Relaxed structures: amorphous Hf58Al42 oxynitride with 31% N

A learned potential made each cell by melting and quenching, and DFT then relaxed it at 0 K.

A cell of the glass, with its volume free (Al17Hf23N19O43), relaxed in r2SCAN+rVV10:
102
Lattice="10.9046 0 0 0 10.9046 0 0 0 10.9046" pbc="T T T"
O 2.75 10.683 0.083
O 10.257 4.674 0.155
N 5.653 0.618 0.285
Hf 1.022 7.021 0.251
O 5.953 3.509 0.403
Hf 9.489 9.365 0.454
O 10.503 0.185 0.648
Al 9.842 3.014 0.563
O 7.771 5.493 0.723
O 5.5 6.375 0.763
O 2.424 5.443 1
Al 4.796 7.937 0.961
Al 4.004 0.503 1.125
O 2.966 1.997 1.188
Al 9.505 5.853 1.303
O 0.351 8.721 1.281
Al 7.057 0.994 1.47
N 8.479 2.237 1.491
N 0.321 2.346 1.612
N 8.124 10.467 1.815
Al 6.895 6.689 1.9
O 3.338 7.712 1.909
Hf 7.243 3.804 2.145
O 0.296 6.328 2.143
O 6.057 8.308 2.272
N 8.699 7.495 2.366
Hf 9.907 0.942 2.551
O 9.078 4.699 2.683
N 4.184 10.741 2.802
O 6.378 2.014 2.874
Hf 1.93 2.394 2.943
Hf 2.212 6.012 2.946
Hf 10.806 8.168 3.234
N 6.566 5.453 3.294
Hf 7.77 9.132 3.31
O 9.888 9.933 3.542
Hf 3.556 8.965 3.596
O 1.594 4.258 3.849
O 1.798 7.811 3.798
O 1.017 0.864 3.863
Hf 4.97 1.22 4.069
N 3.62 2.623 4.151
Hf 8.684 6.076 4.238
O 3.645 5.651 4.376
Hf 5.567 6.386 4.811
O 9.495 1.661 4.861
N 10.21 7.196 4.897
O 4.786 8.267 4.923
Al 3.051 4.085 5.006
N 7.313 7.41 5.118
O 2.727 9.827 5.167
O 7.844 10.123 5.201
Al 1.401 0.021 5.409
O 8.773 4.568 5.558
Al 9.306 0.121 5.763
O 5.296 0.414 5.809
Al 9.692 3.059 6.009
N 10.891 10.074 6.248
Al 10.371 8.276 6.315
Al 7.24 8.821 6.309
O 2.449 0.821 6.613
O 5.639 5.316 6.551
O 3.219 3.9 6.752
Hf 4.072 10.126 6.793
N 0.28 3.242 7.127
O 8.756 8.48 7.148
O 8.369 2.957 7.227
Hf 7.606 4.851 7.305
O 9.249 0.546 7.554
N 5.96 9.107 7.601
Hf 1.975 2.342 7.8
Al 4.649 4.3 7.803
O 0.108 7.596 7.785
N 3.18 8.359 7.791
Al 10.674 10.521 8.122
O 9.243 5.538 8.321
Al 1.712 7.423 8.421
Al 8.511 1.804 8.509
Hf 4.891 7.497 8.46
N 6.366 3.779 8.621
O 7.031 6.551 8.736
O 4.217 10.888 8.729
O 1.038 0.583 8.88
O 3.847 2.931 8.95
Hf 8.999 7.57 8.905
O 7.028 1.015 8.997
Hf 10.761 4.271 8.962
N 4.364 5.576 9.188
N 1.388 5.799 9.345
O 10.047 9.454 9.39
Hf 6.24 10.05 9.526
Al 3.184 9.583 9.644
O 9.519 2.6 9.723
Hf 5.535 2.185 9.767
N 1.414 3.047 9.762
O 1.856 8.379 9.971
O 7.75 8.848 10.143
Hf 2.781 4.552 10.163
Hf 6.275 5.228 10.165
N 4.759 8.663 10.198
O 9.886 7.159 10.761
Hf 1.279 1.253 10.872

A cell of the glass, with its volume free (Al17Hf23N19O43), relaxed in r2SCAN+rVV10:
102
Lattice="10.7769 0 0 0 10.7769 0 0 0 10.7769" pbc="T T T"
Al 6.647 1.945 0.018
O 7.85 5.625 0.168
O 1.6 6.052 0.194
Al 5.926 6.169 0.41
Hf 8.8 7.439 0.459
N 4.928 1.931 0.566
O 3.292 4.412 0.629
O 4.125 6.939 0.617
O 1.407 8.799 0.601
O 6.692 7.716 0.805
N 8.103 2.306 1.043
O 10.557 0.894 1.309
Hf 3.353 8.996 1.348
Hf 8.561 0.229 1.356
Al 4.527 3.511 1.385
O 10.339 3.838 1.54
Al 2.816 5.996 1.5
O 6.519 10.734 1.627
O 5.624 4.923 1.709
O 2.988 0.057 2.072
N 9.905 7.354 2.136
Al 0.678 8.304 2.181
Al 8.921 3.211 2.395
Hf 4.75 0.721 2.509
Al 0.879 3.931 2.645
N 2.309 7.472 2.731
O 4.213 2.739 2.902
O 8.149 4.68 2.877
O 2.379 4.876 2.88
O 4.791 9.193 2.9
Al 6.529 5.242 3.151
O 8.876 10.711 3.285
O 7.109 6.918 3.423
O 0.565 9.558 3.387
Hf 0.122 0.753 3.475
N 1.22 2.549 3.835
Hf 9.114 6.385 3.754
O 9.412 2.401 3.878
O 0.149 5.147 3.915
Al 5.956 8.222 3.913
Al 1.694 6.125 3.952
Al 3.174 8.183 4.408
O 5.956 4.326 4.52
O 4.531 1.031 4.585
Hf 3.098 2.779 4.605
N 4.666 7.158 4.668
O 6.893 9.338 5.005
O 2.608 9.713 5.159
Hf 8.349 0.1 5.289
Hf 10.401 3.574 5.345
N 1.782 7.249 5.36
N 9.574 7.513 5.395
N 10.444 0.265 5.488
Hf 0.365 8.859 5.476
Al 7.159 3.607 5.641
N 8.662 4.612 5.552
N 3.058 4.468 5.835
O 7.471 1.852 5.902
Hf 5.035 5.646 5.936
Hf 3.842 0.115 6.239
N 2.526 1.756 6.46
O 6.842 6.61 6.484
O 0.159 5.219 6.742
O 4.723 9.104 6.842
Hf 8.927 6.178 6.931
O 6.126 4.013 7
Hf 2.022 6.127 6.999
Hf 6.753 8.571 7.045
O 10.669 2.613 7.116
N 8.032 10.329 7.337
Hf 0.792 0.583 7.357
Al 2.936 3.313 7.392
N 0.317 9.327 7.435
O 4.06 6.048 7.64
O 5.155 0.927 7.746
Hf 7.038 1.306 7.938
O 8.363 7.787 8.103
O 2.792 10.496 8.14
Al 0.028 3.983 8.283
O 1.793 4.4 8.404
O 9.327 4.953 8.636
Hf 3.813 8.773 8.644
Al 5.735 3.972 8.699
Hf 9.514 9.38 8.727
N 4.046 3.261 8.835
N 2.328 7.316 8.771
O 5.888 8.436 8.928
O 10.441 0.486 9.126
N 7.174 2.995 9.312
Hf 3.813 1.27 9.633
Hf 3.297 5.345 9.623
O 5.414 5.368 9.725
O 6.872 0.481 9.805
O 10.495 3.045 9.803
O 10.231 7.637 9.81
Al 1.147 7.517 10.139
O 2.003 1.533 10.152
Hf 8.728 3.925 10.334
N 4.221 9.839 10.445
Al 0.31 1.5 10.463
Hf 6.316 9.453 10.633
N 8.539 9.469 10.767

A cell of the glass, with its volume free (Al16Hf24N20O42), relaxed in r2SCAN+rVV10:
102
Lattice="10.5965 0 0 0 10.5965 0 0 0 10.5965" pbc="T T T"
O 8.044 5.833 0.045
N 1.446 6.565 0.039
N 4.279 1.853 0.266
N 9.624 8.023 0.318
O 8.257 2.738 0.445
O 4.161 6.163 0.402
Hf 6.236 0.208 0.561
Al 3.526 3.533 0.601
Hf 2.981 0.264 0.734
Hf 6.051 5.583 0.78
N 4.61 9.553 0.777
N 0.697 1.898 1.042
Hf 10.155 6.117 0.972
O 9.276 0.163 1.209
Al 2.63 6.195 1.429
O 4.903 4.06 1.7
O 2.407 4.403 1.697
N 1.505 9.373 1.671
Hf 8.45 8.962 1.856
O 6.618 7.248 1.967
Al 8.403 3.506 2.08
N 9.913 4.45 2.291
O 7.157 4.762 2.382
Hf 0.339 0.33 2.509
Hf 5.162 8.571 2.485
N 6.658 10.096 2.525
O 2.626 1.204 2.606
O 1.071 6.679 2.552
Hf 0.967 3.392 2.68
O 3.57 7.192 2.656
O 9.11 7.085 2.82
O 7.563 2.427 3.193
Hf 5.587 3.425 3.435
Hf 2.053 8.279 3.537
N 9.202 9.959 3.62
Al 3.725 0.765 3.85
Hf 7.384 6.325 3.811
O 5.292 1.515 3.915
O 0.363 1.902 3.917
Al 10.46 6.179 3.908
O 3.972 9.606 3.85
Hf 7.507 0.567 3.996
O 0.915 4.767 4.349
O 1.111 10.077 4.401
O 6.154 7.826 4.459
O 3.695 3.797 4.71
N 6.175 4.86 4.769
Al 10.213 9.112 4.921
O 8.93 6.037 5.097
N 0.674 7.522 5.08
Al 1.139 1.133 5.337
O 2.946 1.112 5.358
O 3.567 7.6 5.361
Hf 4.219 5.663 5.572
Hf 5.266 9.206 5.788
N 6.836 0.095 5.933
Al 1.374 4.622 5.993
Al 3.338 2.608 6.238
O 8.379 2.763 6.226
O 1.462 2.877 6.262
O 10.386 1.112 6.518
N 9.356 8.929 6.483
Hf 6.708 4.092 6.597
O 4.972 3.044 6.839
Al 10.104 2.864 6.948
Hf 9.696 6.875 6.93
N 2.648 5.523 6.952
Hf 2.242 7.867 6.968
Al 7.614 1.366 7.149
O 10.55 4.718 7.082
O 1.335 9.821 7.058
N 5.466 5.698 7.176
Al 7.741 9.349 7.249
O 3.825 9.568 7.174
N 6.14 8.457 7.408
Al 10.198 10.254 7.57
O 7.954 5.291 7.762
O 3.195 1.67 7.871
Al 6.724 6.789 7.919
Al 2.63 0.029 7.963
O 8.43 0.162 8.121
N 0.669 7.26 8.18
O 6.951 2.589 8.298
O 8.322 7.624 8.31
O 3.515 7.452 8.573
O 9.654 2.662 8.672
Hf 4.863 2.287 8.907
Hf 4.28 5.621 8.901
O 5.519 0.358 9.045
Hf 1.258 5.331 8.957
Hf 4.814 8.972 9.172
O 0.051 10.375 9.313
Hf 8.249 4.053 9.434
N 3.026 4.115 9.471
O 6.055 7.008 9.602
N 2.679 9.819 9.579
O 5.931 4.316 9.729
O 10.152 4.827 9.894
Al 8.002 7.675 10.04
Hf 0.959 8.58 10.22
Hf 9.894 1.371 10.329
N 7.232 9.263 10.538

A cell of the glass, with its volume free (Al17Hf23N19O43), relaxed in r2SCAN+rVV10:
102
Lattice="10.7159 0 0 0 10.7159 0 0 0 10.7159" pbc="T T T"
N 4.119 3.217 0.253
Al 0.627 3.955 0.287
Al 7.497 1.498 0.411
Al 3.041 4.752 0.518
Al 5.841 9.356 0.492
Hf 3.261 1.377 0.692
O 6.908 7.52 0.66
O 4.685 0.017 0.847
O 8.887 2.459 0.876
O 4.483 8.071 0.909
N 6.527 4.604 1.065
Al 2.755 7.883 1.304
O 1.346 1.16 1.455
O 6.415 1.9 1.692
O 3.023 6.182 1.726
Hf 5.347 6.221 1.695
N 1.626 3.869 1.804
N 8.954 6.165 1.796
Hf 0.297 10.156 1.844
Al 5.155 3.212 2
Hf 8.183 3.945 2.117
O 6.593 9.716 2.099
N 1.834 8.97 2.304
Hf 7.843 8.089 2.427
Al 5.451 0.464 2.548
N 4.024 1.854 2.624
O 9.645 8.93 2.676
N 4.581 4.677 3.005
Hf 0.674 2.276 3.099
O 9.983 3.921 3.243
Al 10.111 5.739 3.161
O 9.933 0.677 3.31
O 6.459 6.83 3.286
Hf 2.5 4.88 3.452
O 1.005 6.282 3.746
O 7.179 3.622 3.791
Al 2.62 9.562 3.796
N 4.321 10.176 3.934
O 6.458 0.951 4.172
Al 9.362 9.869 4.227
N 1.689 0.403 4.329
Hf 3.488 1.45 4.52
O 9.378 6.63 4.511
N 7.751 8.973 4.486
N 1.796 3.181 4.582
Al 5.08 4.698 4.788
Al 6.68 2.466 5.022
Al 0.445 7.464 5.005
Hf 6 9.886 5.055
O 3.608 5.714 5.22
Hf 7.496 6.979 5.16
O 2.275 8.373 5.195
N 4.878 2.96 5.465
N 10.411 9.116 5.541
O 6.394 5.337 5.8
O 5.548 7.98 5.79
Hf 1.28 10.284 6.286
Hf 0.763 3.086 6.441
Hf 3.682 7.4 6.352
O 7.586 2.235 6.535
O 0.406 6.708 6.612
O 3.308 0.927 6.678
N 0.545 1.289 7.125
N 7.929 7.084 7.129
N 5.898 10.368 7.061
Hf 4.088 2.879 7.313
O 2.261 3.8 7.472
Hf 9.745 8.162 7.459
Al 6.622 5.623 7.577
O 10.25 4.137 7.732
O 3.546 9.017 7.732
O 8.338 9.945 7.785
Hf 6.666 8.602 7.919
Hf 7.156 1.036 7.981
O 5.363 4.295 7.99
O 2.8 6.564 8.004
Al 4.167 10.713 8.01
O 5.41 6.896 8.066
N 0.621 9.464 8.147
Hf 0.993 5.663 8.284
O 5.098 1.559 8.505
Hf 0.679 0.684 9.121
O 9.154 1.136 9.056
O 7.593 5.119 9.095
Hf 9.194 3.215 9.298
N 10.442 6.969 9.258
Hf 4.004 7.577 9.418
O 8.297 8.3 9.45
O 2.709 0.605 9.46
O 5.405 9.091 9.486
O 7.176 2.523 9.633
Al 0.651 8.51 9.726
Al 8.827 10.025 9.65
O 0.382 2.589 9.913
Hf 5.729 4.02 9.97
O 1.745 4.973 10.071
O 2.211 8.009 10.344
O 4.463 5.746 10.381
Hf 8.626 6.438 10.404
O 7.322 10.608 10.438
O 9.764 4.641 10.583
N 10.457 9.912 10.603

A cell of the glass, with its volume free (Al17Hf23N19O43), relaxed in r2SCAN+rVV10:
102
Lattice="10.6248 0 0 0 10.6248 0 0 0 10.6248" pbc="T T T"
Hf 7.635 1.431 0.049
Al 2.382 5.424 0.192
O 1.021 1.374 0.343
O 8.569 10.209 0.344
N 1.168 4.015 0.371
Hf 0.868 7.965 0.436
Hf 8.147 7.023 0.527
O 5.726 2.854 0.612
N 3.435 1.477 0.786
Al 5.471 4.653 0.815
N 9.214 2.3 0.977
Hf 10.248 0.257 1.316
O 6.413 0.477 1.447
Hf 9.655 4.262 1.432
O 2.313 6.567 1.545
O 9.973 7.144 1.723
Hf 1.886 2.686 1.805
Al 4.905 1.381 2.031
N 0.901 9.344 2.011
O 8.069 5.435 2.091
O 7.28 8.091 2.13
N 5.171 5.586 2.489
Al 7.3 9.897 2.503
O 3.308 3.489 2.845
Al 3.504 6.617 2.835
O 0.421 4.126 2.889
O 0.797 1.299 3.01
N 9.073 10.291 3.012
O 4.077 0.217 3.086
O 5.716 2.481 3.317
Hf 10.075 8.469 3.345
Hf 2.171 10.193 3.389
Al 4.819 4.025 3.484
Hf 7.037 6.512 3.551
N 3.21 8.338 3.596
N 6.547 10.321 4.149
O 8.439 2.378 4.345
Al 0.692 5.131 4.298
O 2.624 5.804 4.339
Hf 9.937 0.851 4.507
Al 6.723 1.543 4.483
O 0.531 7.007 4.503
N 8.43 7.751 4.607
Hf 4.642 9.593 4.724
O 5.705 7.589 4.817
N 0.576 9.673 4.81
O 7.062 4.812 4.907
Al 2.205 7.526 4.899
O 9.648 5.183 4.986
Al 8.556 3.908 5.239
O 4.64 4.568 5.175
N 3.105 0.165 5.529
O 1.246 4.115 5.606
Al 2.953 4.524 5.756
Hf 7.429 9.153 5.84
O 8.479 0.354 5.988
O 0.494 1.417 6.13
Al 5.998 3.987 6.149
Hf 9.661 6.997 6.129
N 6.066 2.146 6.176
O 3.283 7.882 6.261
Al 1.45 10.484 6.26
O 3.079 2.847 6.432
Hf 5.081 6.813 6.629
N 5.541 10.054 6.65
Al 1.334 2.8 6.904
O 8.335 3.41 6.942
Hf 4.271 1.246 6.979
O 9.116 8.769 7.134
O 0.741 6.997 7.195
O 3.28 5.505 7.272
O 6.649 7.849 7.292
Hf 7.725 1.501 7.451
O 8.83 5.888 7.569
N 5.865 5.086 7.658
O 1.614 9.686 7.829
O 0.472 3.929 8.062
Hf 2.376 7.826 8.216
O 1.634 1.727 8.503
Al 4.222 4.586 8.477
O 4.46 7.596 8.536
O 4.293 2.888 8.613
Hf 7.69 4.56 8.642
Hf 5.663 9.424 8.598
Hf 10.538 5.793 8.816
O 7.363 10.513 8.793
O 9.359 1.308 8.887
N 4.376 0.365 9.005
Hf 9.294 9.522 9.042
O 7.096 2.64 9.091
Hf 0.138 2.672 9.627
N 1.581 6.542 9.632
Hf 2.318 0.201 9.789
Al 5.365 6.703 9.81
N 9.578 7.64 9.806
Al 4.54 1.985 10.054
N 9.224 4.742 10.063
O 6.469 8.045 10.139
O 2.633 8.847 10.085
O 0.331 9.854 10.133
N 4.165 5.286 10.231
O 6.701 5.554 10.373

A cell of the glass, with its volume free (Al17Hf23N19O43), relaxed in r2SCAN+rVV10:
102
Lattice="10.5902 0 0 0 10.5902 0 0 0 10.5902" pbc="T T T"
Al 3.989 4.177 0.192
O 0.923 5.837 0.446
O 4.85 0.406 0.456
Al 5.078 9.204 0.485
O 3.884 5.763 0.843
O 6.511 5.546 0.931
N 6.717 8.336 0.918
O 0.466 2.619 1.011
O 3.065 2.803 0.954
O 9.149 4.735 1.023
O 7.566 0.321 1.182
N 1.446 8.472 1.156
Hf 9.559 1.222 1.424
Al 4.285 1.639 1.598
N 5.867 2.529 1.704
N 4.132 8.246 1.696
Hf 7.38 4.018 1.899
O 9.333 9.449 1.852
Al 10.549 8.192 2.183
Al 1.732 2.346 2.318
Hf 0.134 5.158 2.312
Hf 5.421 6.673 2.36
Al 6.86 1.286 2.561
O 0.672 0.87 2.693
Hf 7.531 9.148 2.807
N 8.4 2.211 2.862
O 3.259 1.532 3.009
O 1.574 6.39 3.016
N 9.542 6.897 2.992
Hf 2.752 8.088 3.092
O 1.5 3.84 3.224
N 6.807 5.085 3.539
O 6.312 10.533 3.471
O 0.653 8.767 3.718
N 4.038 6.407 3.773
O 6.592 7.722 3.823
O 9.508 4.42 3.952
Al 8.409 5.902 4.046
O 3.038 9.709 4.322
Hf 0.986 0.023 4.492
Hf 2.44 5.31 4.556
Al 3.583 2.062 4.655
O 3.9 3.758 4.662
O 8.544 9.088 4.718
Hf 8.627 2.801 4.829
Al 10.115 7.792 4.856
N 10.007 1.221 5.227
Hf 5.452 5.011 5.241
O 2.053 1.533 5.349
O 6.725 3.145 5.464
Al 7.085 8.148 5.548
O 4.692 1.14 5.618
O 0.967 6.731 5.558
N 8.937 6.501 5.719
Al 4.15 9.986 5.68
O 0.179 9.192 6.139
N 3.802 6.07 6.229
O 5.59 9.062 6.249
N 1.465 4.272 6.325
O 6.406 6.585 6.27
Al 10.437 5.363 6.359
O 7.259 0.675 6.466
Hf 9.095 10.377 6.512
O 9.532 3.645 6.592
Al 5.956 2.031 6.727
Hf 0.722 2.34 6.664
N 3.092 9.166 6.979
O 5.014 3.912 7.203
Hf 1.542 7.868 7.348
N 7.869 8.761 7.336
Hf 3.059 4.717 7.545
Hf 4.645 7.383 7.615
Al 6.495 10.076 7.624
Hf 8.094 6.764 7.707
O 9.849 1.176 7.846
O 10.345 6.304 7.935
O 5.045 0.564 8.078
O 2.064 1.701 8.051
N 6.887 2.529 8.281
Hf 8.838 2.805 8.543
N 2.756 6.595 8.516
Al 6.236 4.335 8.6
Hf 3.291 10.302 8.68
O 8.193 4.784 8.766
N 6.082 6.291 8.783
O 1.366 8.976 9.015
O 0.114 3.635 9.105
O 7.121 10.397 9.304
O 2.85 4.025 9.451
N 4.241 8.664 9.526
Hf 1.634 2.512 9.877
Hf 9.947 5.55 9.857
N 8.672 7.283 9.86
O 5.411 3.556 10.001
Hf 6.433 1.638 10.135
O 2.166 0.537 10.359
Al 6.915 6.785 10.367
Hf 8.367 9.275 10.396
O 10.039 10.533 10.378
O 8.384 2.324 10.511
Al 1.044 9.781 10.543
Hf 2.808 7.267 10.559
